Relaxed structures from a DFT study of these cases:
- a 2-atom Au cluster on bare β-Si3N4(0001)
- a single Au adatom on bare β-Si3N4(0001)
- a 3-atom Au cluster on bare β-Si3N4(0001)
- a 4-atom Au cluster on bare β-Si3N4(0001)
- a 5-atom Au cluster on bare β-Si3N4(0001)
- a 6-atom Au cluster on bare β-Si3N4(0001)

They can include metastable forms and reference structures, such as a clean host or a free molecule. Learned potentials proposed many of the starting structures, and made any amorphous part.

A slab (Au4H18N60Si45), relaxed in rev-vdW-DF2 with the first 60 atoms held:
127
Lattice="13.1581 0 0 -6.5791 11.3953 0 0 0 25.8" pbc="T T F"
H 10.907 0.976 2
H 6.859 1.36 2
H 1.971 1.461 2
H 4.328 4.775 2
H 0.28 5.159 2
H 8.55 5.26 2
H -2.251 8.573 2
H 6.859 8.957 2
H 1.971 9.058 2
H 4.547 1.866 2.36
H -0.658 2.726 2.36
H 9.269 3.005 2.36
H -2.032 5.664 2.36
H 5.922 6.525 2.36
H 2.69 6.803 2.36
H 4.547 9.463 2.36
H -0.657 10.323 2.36
H -3.889 10.601 2.36
N 8.772 0 3.197
Si 10.487 0.212 3.197
Si 7.731 1.379 3.197
Si 1.52 2.207 3.197
N -0.204 2.392 3.197
N 4.609 2.426 3.197
N 8.752 2.779 3.197
N 2.193 3.798 3.197
Si 3.908 4.011 3.197
Si 1.152 5.177 3.197
Si 8.099 6.006 3.197
N -1.97 6.225 3.197
N 6.376 6.19 3.197
N 2.173 6.577 3.197
N -4.386 7.597 3.197
Si -2.672 7.809 3.197
Si 7.731 8.975 3.197
Si 1.52 9.804 3.197
N -0.204 9.989 3.197
N 4.609 10.023 3.197
N -4.406 10.375 3.197
N 4.386 0 4.649
N 10.985 1.02 4.649
N 1.97 1.372 4.649
N 6.782 1.406 4.649
Si 5.059 1.591 4.649
Si -1.152 2.42 4.649
Si 9.251 3.586 4.649
N -2.193 3.798 4.649
N 4.406 4.818 4.649
N 0.203 5.205 4.649
N 8.549 5.171 4.649
Si -1.52 5.39 4.649
Si 5.427 6.218 4.649
Si 2.672 7.384 4.649
N 4.386 7.597 4.649
N -2.173 8.617 4.649
N 1.97 8.969 4.649
N 6.782 9.003 4.649
Si 5.059 9.188 4.649
Si -1.152 10.017 4.649
Si -3.908 11.183 4.649
N 8.779 0.01 6.137
Si 10.51 0.198 6.106
Si 7.752 1.412 6.087
Si 1.495 2.184 6.13
N -0.231 2.368 6.136
N 4.659 2.421 6.123
N 8.743 2.83 6.131
N 2.196 3.784 6.143
Si 3.92 3.99 6.086
Si 1.155 5.186 6.09
Si 8.066 6.011 6.084
N -1.941 6.21 6.116
N 6.341 6.164 6.123
N 2.141 6.616 6.122
N 8.746 7.609 6.145
Si -2.675 7.775 6.075
Si 7.716 9.016 6.139
Si 1.517 9.815 6.077
N -0.202 9.983 6.096
N 4.636 10.011 6.113
N -4.413 10.415 6.122
N -2.211 8.623 7.494
N 4.433 0.009 7.573
N 10.91 1.042 7.572
N 6.83 1.339 7.577
N 1.989 1.389 7.618
Si 5.103 1.609 7.644
Si -1.186 2.434 7.634
N -2.195 3.83 7.634
N 4.338 4.816 7.57
N 0.219 5.099 7.571
N 8.588 5.245 7.56
Si 5.407 6.204 7.649
N 4.364 7.574 7.562
N 1.944 9.028 7.568
N 6.795 9.069 7.649
Si 5.026 9.166 7.63
Si -1.141 9.98 7.562
Si -3.867 11.195 7.6
Si 9.245 3.633 7.66
Si -1.515 5.432 7.674
Si 2.641 7.404 7.653
Si 3.86 3.779 8.832
Si 1.369 5.256 8.819
Si 7.936 6.177 8.829
Si 7.95 1.515 8.854
Si -2.668 7.731 8.922
Si 1.4 9.982 8.874
Si 10.536 0.092 8.982
N 4.297 9.876 8.981
N -4.21 10.281 9.036
Si 1.468 2.177 9.107
N -0.24 2.335 9.088
N 4.638 2.381 9.079
N 8.768 2.878 9.099
N 6.333 6.227 9.066
N -1.937 6.279 9.067
N 2.168 6.633 9.079
Si 7.769 9.056 9.112
N -0.249 9.947 9.085
N 2.188 3.807 9.274
N -4.388 7.599 9.299
N 8.757 0.063 9.357
Au -2.314 10.003 9.98
Au 12.568 0.568 10.195
Au 2.056 0.959 10.981
Au 6.376 9.431 10.96

A slab (Au4H18N60Si45, net moment 2 μB), relaxed in PBEsol with the first 60 atoms held:
127
Lattice="13.1581 0 0 -6.5791 11.3953 0 0 0 25.8" pbc="T T F"
H 10.907 0.976 2
H 6.859 1.36 2
H 1.971 1.461 2
H 4.328 4.775 2
H 0.28 5.159 2
H 8.55 5.26 2
H -2.251 8.573 2
H 6.859 8.957 2
H 1.971 9.058 2
H 4.547 1.866 2.36
H -0.658 2.726 2.36
H 9.269 3.005 2.36
H -2.032 5.664 2.36
H 5.922 6.525 2.36
H 2.69 6.803 2.36
H 4.547 9.463 2.36
H -0.657 10.323 2.36
H -3.889 10.601 2.36
N 8.772 0 3.197
Si 10.487 0.212 3.197
Si 7.731 1.379 3.197
Si 1.52 2.207 3.197
N -0.204 2.392 3.197
N 4.609 2.426 3.197
N 8.752 2.779 3.197
N 2.193 3.798 3.197
Si 3.908 4.011 3.197
Si 1.152 5.177 3.197
Si 8.099 6.006 3.197
N -1.97 6.225 3.197
N 6.376 6.19 3.197
N 2.173 6.577 3.197
N -4.386 7.597 3.197
Si -2.672 7.809 3.197
Si 7.731 8.975 3.197
Si 1.52 9.804 3.197
N -0.204 9.989 3.197
N 4.609 10.023 3.197
N -4.406 10.375 3.197
N 4.386 0 4.649
N 10.985 1.02 4.649
N 1.97 1.372 4.649
N 6.782 1.406 4.649
Si 5.059 1.591 4.649
Si -1.152 2.42 4.649
Si 9.251 3.586 4.649
N -2.193 3.798 4.649
N 4.406 4.818 4.649
N 0.203 5.205 4.649
N 8.549 5.171 4.649
Si -1.52 5.39 4.649
Si 5.427 6.218 4.649
Si 2.672 7.384 4.649
N 4.386 7.597 4.649
N -2.173 8.617 4.649
N 1.97 8.969 4.649
N 6.782 9.003 4.649
Si 5.059 9.188 4.649
Si -1.152 10.017 4.649
Si -3.908 11.183 4.649
N 8.768 0.006 6.137
Si 10.498 0.197 6.101
Si 7.743 1.408 6.082
Si 1.502 2.198 6.107
N -0.223 2.382 6.112
N 4.659 2.417 6.122
N 8.735 2.826 6.122
N 2.199 3.793 6.137
Si 3.925 3.985 6.082
Si 1.16 5.19 6.081
Si 8.066 6.004 6.082
N -1.922 6.231 6.114
N 6.34 6.152 6.123
N 2.147 6.615 6.116
N 8.767 7.592 6.135
Si -2.664 7.796 6.081
Si 7.735 8.994 6.106
Si 1.502 9.803 6.081
N -0.224 9.945 6.116
N 4.629 10.012 6.111
N -4.405 10.398 6.111
N 4.416 0.005 7.587
N 10.94 1.033 7.555
N 6.825 1.346 7.566
N 1.99 1.395 7.567
Si 5.092 1.592 7.649
Si -1.193 2.45 7.577
Si 9.232 3.618 7.647
N 10.944 3.826 7.586
N 4.322 4.816 7.564
N 0.215 5.09 7.551
N 8.581 5.24 7.563
Si -1.513 5.409 7.643
Si 2.657 7.383 7.645
N 4.375 7.573 7.596
N -2.277 8.661 7.555
N 2.06 9.036 7.553
N 6.797 8.963 7.559
Si 5.061 9.15 7.588
Si -1.142 10.003 7.645
Si -3.868 11.192 7.588
Si 5.408 6.19 7.651
Si 7.983 1.46 8.81
Si 3.843 3.755 8.808
Si 1.381 5.205 8.786
Si 7.9 6.178 8.813
Si -2.774 7.592 8.787
Si 1.385 9.996 8.786
Si 10.574 0.176 9.025
Si 1.442 2.147 9.044
N -0.241 2.444 9.015
N -1.962 6.223 9.048
N 2.174 6.583 9.049
N -0.205 9.998 9.048
N 4.585 9.984 9.018
N -4.313 10.332 9.018
N 4.629 2.373 9.073
N 8.789 2.831 9.075
N 6.311 6.18 9.077
Si 7.698 9.058 9.055
N 8.817 0.02 9.297
N 2.179 3.757 9.296
N 8.734 7.611 9.299
Au 1.568 0.309 10.487
Au 12.074 1.303 10.495
Au 6.075 9.78 10.574
Au 4.651 11.202 12.354

A slab (Au4H18N60Si45, net moment 2 μB), relaxed in rev-vdW-DF2 with the first 60 atoms held:
127
Lattice="13.1581 0 0 -6.5791 11.3953 0 0 0 25.8" pbc="T T F"
H 10.907 0.976 2
H 6.859 1.36 2
H 1.971 1.461 2
H 4.328 4.775 2
H 0.28 5.159 2
H 8.55 5.26 2
H -2.251 8.573 2
H 6.859 8.957 2
H 1.971 9.058 2
H 4.547 1.866 2.36
H -0.658 2.726 2.36
H 9.269 3.005 2.36
H -2.032 5.664 2.36
H 5.922 6.525 2.36
H 2.69 6.803 2.36
H 4.547 9.463 2.36
H -0.657 10.323 2.36
H -3.889 10.601 2.36
N 8.772 0 3.197
Si 10.487 0.212 3.197
Si 7.731 1.379 3.197
Si 1.52 2.207 3.197
N -0.204 2.392 3.197
N 4.609 2.426 3.197
N 8.752 2.779 3.197
N 2.193 3.798 3.197
Si 3.908 4.011 3.197
Si 1.152 5.177 3.197
Si 8.099 6.006 3.197
N -1.97 6.225 3.197
N 6.376 6.19 3.197
N 2.173 6.577 3.197
N -4.386 7.597 3.197
Si -2.672 7.809 3.197
Si 7.731 8.975 3.197
Si 1.52 9.804 3.197
N -0.204 9.989 3.197
N 4.609 10.023 3.197
N -4.406 10.375 3.197
N 4.386 0 4.649
N 10.985 1.02 4.649
N 1.97 1.372 4.649
N 6.782 1.406 4.649
Si 5.059 1.591 4.649
Si -1.152 2.42 4.649
Si 9.251 3.586 4.649
N -2.193 3.798 4.649
N 4.406 4.818 4.649
N 0.203 5.205 4.649
N 8.549 5.171 4.649
Si -1.52 5.39 4.649
Si 5.427 6.218 4.649
Si 2.672 7.384 4.649
N 4.386 7.597 4.649
N -2.173 8.617 4.649
N 1.97 8.969 4.649
N 6.782 9.003 4.649
Si 5.059 9.188 4.649
Si -1.152 10.017 4.649
Si -3.908 11.183 4.649
N 8.769 0.006 6.136
Si 10.5 0.196 6.106
Si 7.744 1.409 6.088
Si 1.5 2.196 6.113
N -0.225 2.38 6.118
N 4.659 2.415 6.128
N 8.737 2.827 6.127
N 2.198 3.792 6.137
Si 3.925 3.984 6.087
Si 1.161 5.192 6.087
Si 8.065 6.004 6.088
N -1.921 6.228 6.121
N 6.339 6.152 6.128
N 2.148 6.618 6.123
N 8.767 7.593 6.135
Si -2.664 7.795 6.087
Si 7.733 8.996 6.113
Si 1.5 9.803 6.087
N -0.227 9.945 6.123
N 4.632 10.011 6.117
N -4.406 10.402 6.117
N 4.414 0.005 7.596
N 10.94 1.029 7.566
N 1.982 1.398 7.582
N 6.828 1.35 7.577
Si -1.192 2.445 7.589
N 10.945 3.825 7.595
N 4.322 4.811 7.574
N 0.222 5.096 7.564
N 8.577 5.241 7.574
N 4.376 7.575 7.604
N -2.276 8.652 7.568
N 2.051 9.04 7.566
N 6.802 8.967 7.575
Si 5.066 9.152 7.601
Si -3.873 11.195 7.601
Si 5.095 1.591 7.659
Si 9.231 3.622 7.656
Si -1.506 5.407 7.655
Si 5.406 6.187 7.661
Si 2.655 7.391 7.656
Si -1.148 9.999 7.656
Si 7.966 1.468 8.845
Si 3.856 3.767 8.842
Si 1.369 5.218 8.822
Si 7.903 6.16 8.847
Si -2.758 7.596 8.823
Si 1.382 9.98 8.822
Si 10.569 0.17 9.036
N -0.246 2.441 9.035
N 4.579 9.981 9.032
N -4.313 10.333 9.033
Si 1.438 2.151 9.064
N 4.632 2.373 9.088
N 8.79 2.834 9.09
N -1.954 6.217 9.066
N 6.309 6.176 9.091
N 2.176 6.593 9.068
Si 7.702 9.058 9.078
N -0.214 9.998 9.066
N 8.809 0.021 9.31
N 2.182 3.764 9.309
N 8.739 7.604 9.312
Au 12.024 1.323 10.54
Au 1.632 0.348 10.556
Au 6.081 9.735 10.632
Au 4.569 11.187 12.391

A slab (Au5H18N60Si45, net moment 1 μB), relaxed in r2SCAN+rVV10 with the first 60 atoms held:
128
Lattice="13.1581 0 0 -6.5791 11.3953 0 0 0 25.8" pbc="T T F"
H 10.907 0.976 2
H 6.859 1.36 2
H 1.971 1.461 2
H 4.328 4.775 2
H 0.28 5.159 2
H 8.55 5.26 2
H -2.251 8.573 2
H 6.859 8.957 2
H 1.971 9.058 2
H 4.547 1.866 2.36
H -0.658 2.726 2.36
H 9.269 3.005 2.36
H -2.032 5.664 2.36
H 5.922 6.525 2.36
H 2.69 6.803 2.36
H 4.547 9.463 2.36
H -0.657 10.323 2.36
H -3.889 10.601 2.36
N 8.772 0 3.197
Si 10.487 0.212 3.197
Si 7.731 1.379 3.197
Si 1.52 2.207 3.197
N -0.204 2.392 3.197
N 4.609 2.426 3.197
N 8.752 2.779 3.197
N 2.193 3.798 3.197
Si 3.908 4.011 3.197
Si 1.152 5.177 3.197
Si 8.099 6.006 3.197
N -1.97 6.225 3.197
N 6.376 6.19 3.197
N 2.173 6.577 3.197
N -4.386 7.597 3.197
Si -2.672 7.809 3.197
Si 7.731 8.975 3.197
Si 1.52 9.804 3.197
N -0.204 9.989 3.197
N 4.609 10.023 3.197
N -4.406 10.375 3.197
N 4.386 0 4.649
N 10.985 1.02 4.649
N 1.97 1.372 4.649
N 6.782 1.406 4.649
Si 5.059 1.591 4.649
Si -1.152 2.42 4.649
Si 9.251 3.586 4.649
N -2.193 3.798 4.649
N 4.406 4.818 4.649
N 0.203 5.205 4.649
N 8.549 5.171 4.649
Si -1.52 5.39 4.649
Si 5.427 6.218 4.649
Si 2.672 7.384 4.649
N 4.386 7.597 4.649
N -2.173 8.617 4.649
N 1.97 8.969 4.649
N 6.782 9.003 4.649
Si 5.059 9.188 4.649
Si -1.152 10.017 4.649
Si -3.908 11.183 4.649
N 8.768 0 6.127
Si 10.496 0.194 6.075
Si 7.733 1.402 6.1
Si 1.49 2.215 6.069
N -0.236 2.367 6.114
N 4.618 2.412 6.095
N 8.758 2.803 6.111
N 2.19 3.808 6.125
Si 3.924 3.994 6.101
Si 1.175 5.21 6.071
Si 8.07 5.991 6.105
N -1.924 6.217 6.121
N 6.353 6.17 6.118
N 2.171 6.62 6.117
N 8.774 7.586 6.117
Si -2.668 7.782 6.057
Si 7.741 8.989 6.07
Si 1.495 9.805 6.072
N -0.227 9.958 6.106
N 4.646 10.017 6.11
N -4.433 10.411 6.107
N 10.89 1.049 7.547
N 6.771 1.35 7.534
N 2.012 1.438 7.531
N -2.239 8.628 7.511
N 6.8 8.92 7.537
N 2.011 9.025 7.542
Si 5.03 1.544 7.566
Si -1.155 2.4 7.647
Si 9.271 3.591 7.597
N -2.172 3.818 7.635
N 4.372 4.809 7.562
N 0.251 5.159 7.553
N 8.58 5.197 7.561
Si -1.466 5.389 7.617
Si 5.421 6.208 7.621
Si 2.679 7.412 7.641
N 4.397 7.597 7.617
Si 5.07 9.192 7.637
Si -1.166 10.005 7.613
Si -3.932 11.207 7.625
N -2.215 11.361 7.559
Si 1.376 2.394 8.782
Si 1.406 5.27 8.801
Si -2.734 7.66 8.775
Si -5.214 9.066 8.768
Si 1.319 9.929 8.8
Si 3.802 11.378 8.774
Si 7.688 1.406 9.014
N 4.437 2.32 8.956
N -0.211 2.401 9.035
N 8.801 2.668 8.956
Si 3.979 3.934 9.021
N 6.403 6.149 9.041
N -1.87 6.293 9.043
N -0.27 9.946 9.033
N 4.623 10.023 9.024
N -4.409 10.426 9.034
Si 8.079 5.956 9.05
N 2.188 6.644 9.053
N -4.388 7.627 9.21
N 2.207 3.826 9.271
N 2.146 11.363 9.258
Au 9.917 5.207 10.359
Au 5.951 2.043 10.474
Au 5.443 4.956 10.552
Au 8.078 3.522 10.784
Au 6.376 3.716 12.748

A slab (Au5H18N60Si45, net moment 1 μB), relaxed in r2SCAN+rVV10 with the first 60 atoms held:
128
Lattice="13.1581 0 0 -6.5791 11.3953 0 0 0 25.8" pbc="T T F"
H 10.907 0.976 2
H 6.859 1.36 2
H 1.971 1.461 2
H 4.328 4.775 2
H 0.28 5.159 2
H 8.55 5.26 2
H -2.251 8.573 2
H 6.859 8.957 2
H 1.971 9.058 2
H 4.547 1.866 2.36
H -0.658 2.726 2.36
H 9.269 3.005 2.36
H -2.032 5.664 2.36
H 5.922 6.525 2.36
H 2.69 6.803 2.36
H 4.547 9.463 2.36
H -0.657 10.323 2.36
H -3.889 10.601 2.36
N 8.772 0 3.197
Si 10.487 0.212 3.197
Si 7.731 1.379 3.197
Si 1.52 2.207 3.197
N -0.204 2.392 3.197
N 4.609 2.426 3.197
N 8.752 2.779 3.197
N 2.193 3.798 3.197
Si 3.908 4.011 3.197
Si 1.152 5.177 3.197
Si 8.099 6.006 3.197
N -1.97 6.225 3.197
N 6.376 6.19 3.197
N 2.173 6.577 3.197
N -4.386 7.597 3.197
Si -2.672 7.809 3.197
Si 7.731 8.975 3.197
Si 1.52 9.804 3.197
N -0.204 9.989 3.197
N 4.609 10.023 3.197
N -4.406 10.375 3.197
N 4.386 0 4.649
N 10.985 1.02 4.649
N 1.97 1.372 4.649
N 6.782 1.406 4.649
Si 5.059 1.591 4.649
Si -1.152 2.42 4.649
Si 9.251 3.586 4.649
N -2.193 3.798 4.649
N 4.406 4.818 4.649
N 0.203 5.205 4.649
N 8.549 5.171 4.649
Si -1.52 5.39 4.649
Si 5.427 6.218 4.649
Si 2.672 7.384 4.649
N 4.386 7.597 4.649
N -2.173 8.617 4.649
N 1.97 8.969 4.649
N 6.782 9.003 4.649
Si 5.059 9.188 4.649
Si -1.152 10.017 4.649
Si -3.908 11.183 4.649
Si 10.501 0.178 6.072
Si 7.744 1.389 6.066
Si 1.49 2.203 6.075
N -0.237 2.343 6.117
N 4.664 2.434 6.111
N 8.744 2.796 6.108
N 2.195 3.785 6.111
Si 3.918 3.997 6.076
Si 1.172 5.19 6.091
Si 8.071 6.013 6.095
N -1.947 6.218 6.088
N 6.347 6.159 6.114
N 2.168 6.607 6.117
N -4.38 7.606 6.118
Si -2.658 7.799 6.102
Si 7.747 8.998 6.07
Si 1.492 9.802 6.083
N -0.228 9.981 6.109
N 4.648 10.008 6.119
N -4.421 10.42 6.112
N 2.195 11.391 6.123
N 6.821 1.348 7.547
N 0.231 5.115 7.526
N 8.604 5.213 7.53
Si -1.49 5.337 7.521
N 6.81 8.934 7.535
N 2.008 9.023 7.541
N 4.369 0.033 7.57
N 10.885 1.017 7.559
N 1.999 1.433 7.557
Si 5.074 1.609 7.634
Si -1.17 2.379 7.636
Si 9.243 3.619 7.582
N 10.959 3.766 7.591
N 4.287 4.862 7.55
Si 2.686 7.402 7.61
N 4.392 7.583 7.62
N -2.204 8.631 7.567
Si 5.088 9.163 7.64
Si -1.19 10.048 7.596
Si -3.921 11.205 7.636
Si 5.446 6.197 7.66
Si 7.943 1.405 8.802
Si 1.33 2.371 8.8
Si 3.83 3.791 8.78
Si -5.186 9.005 8.766
Si 3.874 11.341 8.8
N -1.915 6.237 8.873
Si 1.369 9.83 8.923
N 4.642 2.429 9.032
N 8.722 2.823 9.043
Si 1.096 5.223 9.039
Si 8.01 5.992 8.978
N 6.389 6.137 9.029
N 2.086 6.622 9.038
Si -2.632 7.737 8.993
N -0.244 10.179 9.008
N -4.375 10.374 9.029
N -0.258 2.364 9.052
N 4.643 9.966 9.054
N -4.371 7.572 9.182
N 2.172 3.806 9.257
N 2.205 11.372 9.287
Au 0.735 7.839 10.074
Au 9.091 4.432 10.486
Au -0.733 5.483 10.52
Au -1.664 8.768 10.873
Au -3.013 6.475 11.636

A slab (Au5H18N60Si45, net moment 1 μB), relaxed in r2SCAN+rVV10 with the first 60 atoms held:
128
Lattice="13.1581 0 0 -6.5791 11.3953 0 0 0 25.8" pbc="T T F"
H 10.907 0.976 2
H 6.859 1.36 2
H 1.971 1.461 2
H 4.328 4.775 2
H 0.28 5.159 2
H 8.55 5.26 2
H -2.251 8.573 2
H 6.859 8.957 2
H 1.971 9.058 2
H 4.547 1.866 2.36
H -0.658 2.726 2.36
H 9.269 3.005 2.36
H -2.032 5.664 2.36
H 5.922 6.525 2.36
H 2.69 6.803 2.36
H 4.547 9.463 2.36
H -0.657 10.323 2.36
H -3.889 10.601 2.36
N 8.772 0 3.197
Si 10.487 0.212 3.197
Si 7.731 1.379 3.197
Si 1.52 2.207 3.197
N -0.204 2.392 3.197
N 4.609 2.426 3.197
N 8.752 2.779 3.197
N 2.193 3.798 3.197
Si 3.908 4.011 3.197
Si 1.152 5.177 3.197
Si 8.099 6.006 3.197
N -1.97 6.225 3.197
N 6.376 6.19 3.197
N 2.173 6.577 3.197
N -4.386 7.597 3.197
Si -2.672 7.809 3.197
Si 7.731 8.975 3.197
Si 1.52 9.804 3.197
N -0.204 9.989 3.197
N 4.609 10.023 3.197
N -4.406 10.375 3.197
N 4.386 0 4.649
N 10.985 1.02 4.649
N 1.97 1.372 4.649
N 6.782 1.406 4.649
Si 5.059 1.591 4.649
Si -1.152 2.42 4.649
Si 9.251 3.586 4.649
N -2.193 3.798 4.649
N 4.406 4.818 4.649
N 0.203 5.205 4.649
N 8.549 5.171 4.649
Si -1.52 5.39 4.649
Si 5.427 6.218 4.649
Si 2.672 7.384 4.649
N 4.386 7.597 4.649
N -2.173 8.617 4.649
N 1.97 8.969 4.649
N 6.782 9.003 4.649
Si 5.059 9.188 4.649
Si -1.152 10.017 4.649
Si -3.908 11.183 4.649
N 8.779 0.002 6.12
Si 10.505 0.182 6.074
Si 7.742 1.398 6.073
Si 1.485 2.207 6.073
N -0.237 2.356 6.116
N 4.657 2.426 6.112
N 8.727 2.82 6.111
N 2.19 3.793 6.12
Si 3.918 3.99 6.073
Si 1.164 5.195 6.09
Si 8.078 6.008 6.073
N 6.353 6.148 6.11
N -1.951 6.212 6.105
N 2.176 6.599 6.106
N -4.388 7.602 6.12
Si -2.66 7.792 6.098
Si 7.748 9.005 6.074
Si 1.497 9.808 6.092
N -0.225 9.979 6.105
N 4.66 10.012 6.117
N -4.422 10.425 6.117
N 6.804 1.302 7.546
N 4.304 4.854 7.544
N 0.223 5.168 7.543
N 8.629 5.241 7.545
N -2.216 8.616 7.547
N 2.001 9.011 7.538
N 4.372 0.017 7.589
N 10.911 1.008 7.555
N 2.002 1.448 7.554
Si 5.075 1.595 7.637
Si -1.178 2.388 7.638
Si 9.235 3.595 7.636
N 10.955 3.774 7.583
Si -1.52 5.346 7.571
Si 5.429 6.201 7.635
Si 2.707 7.42 7.566
N 4.412 7.599 7.588
N 6.832 8.936 7.553
Si 5.104 9.181 7.64
Si -1.192 10.027 7.577
Si -3.922 11.22 7.641
Si 7.969 1.403 8.776
Si 1.324 2.385 8.795
Si 3.822 3.794 8.776
Si 7.957 6.197 8.775
Si -5.175 9.056 8.798
Si 3.858 11.347 8.798
N -0.258 2.399 9.049
N 4.608 2.42 9.026
N 8.757 2.779 9.024
Si 1.157 5.279 8.996
N -1.98 6.188 8.992
N 6.372 6.183 9.024
N 2.19 6.614 8.992
Si -2.57 7.787 9.039
Si 1.448 9.739 9.016
N -0.22 10.009 8.988
N -4.392 10.432 9.049
N 4.649 9.976 9.051
N 2.16 3.833 9.256
N -4.346 7.614 9.26
N 2.193 11.348 9.259
Au -0.569 5.928 10.472
Au 1.747 7.949 10.525
Au -1.184 8.876 10.566
Au 1.271 5.838 12.21
Au 0.853 9.515 12.291

A slab (Au5H18N60Si45, net moment 1 μB), relaxed in PBEsol with the first 60 atoms held:
128
Lattice="13.1581 0 0 -6.5791 11.3953 0 0 0 25.8" pbc="T T F"
H 10.907 0.976 2
H 6.859 1.36 2
H 1.971 1.461 2
H 4.328 4.775 2
H 0.28 5.159 2
H 8.55 5.26 2
H -2.251 8.573 2
H 6.859 8.957 2
H 1.971 9.058 2
H 4.547 1.866 2.36
H -0.658 2.726 2.36
H 9.269 3.005 2.36
H -2.032 5.664 2.36
H 5.922 6.525 2.36
H 2.69 6.803 2.36
H 4.547 9.463 2.36
H -0.657 10.323 2.36
H -3.889 10.601 2.36
N 8.772 0 3.197
Si 10.487 0.212 3.197
Si 7.731 1.379 3.197
Si 1.52 2.207 3.197
N -0.204 2.392 3.197
N 4.609 2.426 3.197
N 8.752 2.779 3.197
N 2.193 3.798 3.197
Si 3.908 4.011 3.197
Si 1.152 5.177 3.197
Si 8.099 6.006 3.197
N -1.97 6.225 3.197
N 6.376 6.19 3.197
N 2.173 6.577 3.197
N -4.386 7.597 3.197
Si -2.672 7.809 3.197
Si 7.731 8.975 3.197
Si 1.52 9.804 3.197
N -0.204 9.989 3.197
N 4.609 10.023 3.197
N -4.406 10.375 3.197
N 4.386 0 4.649
N 10.985 1.02 4.649
N 1.97 1.372 4.649
N 6.782 1.406 4.649
Si 5.059 1.591 4.649
Si -1.152 2.42 4.649
Si 9.251 3.586 4.649
N -2.193 3.798 4.649
N 4.406 4.818 4.649
N 0.203 5.205 4.649
N 8.549 5.171 4.649
Si -1.52 5.39 4.649
Si 5.427 6.218 4.649
Si 2.672 7.384 4.649
N 4.386 7.597 4.649
N -2.173 8.617 4.649
N 1.97 8.969 4.649
N 6.782 9.003 4.649
Si 5.059 9.188 4.649
Si -1.152 10.017 4.649
Si -3.908 11.183 4.649
Si 10.5 0.183 6.08
Si 7.74 1.385 6.075
Si 1.493 2.199 6.083
N -0.236 2.338 6.124
N 4.667 2.436 6.117
N 8.74 2.794 6.114
N 2.196 3.783 6.123
Si 3.919 4.002 6.084
Si 1.168 5.187 6.099
Si 8.074 6.011 6.102
N -1.947 6.221 6.091
N 6.348 6.159 6.119
N 2.166 6.606 6.122
N -4.381 7.607 6.13
Si -2.658 7.805 6.111
Si 7.744 8.998 6.077
Si 1.496 9.798 6.094
N -0.227 9.98 6.117
N 4.648 10.01 6.124
N -4.421 10.42 6.119
N 2.195 11.39 6.136
N 0.228 5.106 7.538
N 8.607 5.212 7.54
Si -1.497 5.336 7.528
N 6.803 8.935 7.542
N 4.372 0.035 7.58
N 10.881 1.024 7.571
N 6.816 1.343 7.56
N 2.004 1.428 7.569
Si 5.068 1.617 7.646
Si -1.162 2.381 7.647
Si 9.24 3.61 7.595
N 10.957 3.761 7.598
N 4.284 4.875 7.558
Si 2.685 7.392 7.621
N 4.394 7.583 7.628
N -2.208 8.638 7.579
N 2.013 9.02 7.556
Si 5.079 9.169 7.649
Si -1.182 10.05 7.611
Si -3.919 11.195 7.648
Si 5.457 6.203 7.67
Si 7.943 1.399 8.821
Si 1.334 2.38 8.81
Si 3.825 3.797 8.79
Si -5.188 9.001 8.776
Si 3.865 11.337 8.81
N -1.927 6.235 8.883
Si 8.015 5.985 8.996
Si -2.635 7.743 9.012
Si 1.371 9.814 8.953
N -0.253 10.176 9.046
N -0.26 2.375 9.079
N 4.638 2.429 9.057
N 8.719 2.83 9.077
Si 1.083 5.222 9.063
N 6.388 6.144 9.055
N 2.09 6.62 9.061
N 4.642 9.958 9.081
N -4.363 10.369 9.055
N 8.784 7.569 9.214
N 2.171 3.813 9.293
N 2.2 11.365 9.323
Au 0.74 7.814 10.088
Au 9.119 4.428 10.482
Au -0.749 5.513 10.53
Au -1.62 8.76 10.876
Au -3.007 6.499 11.612
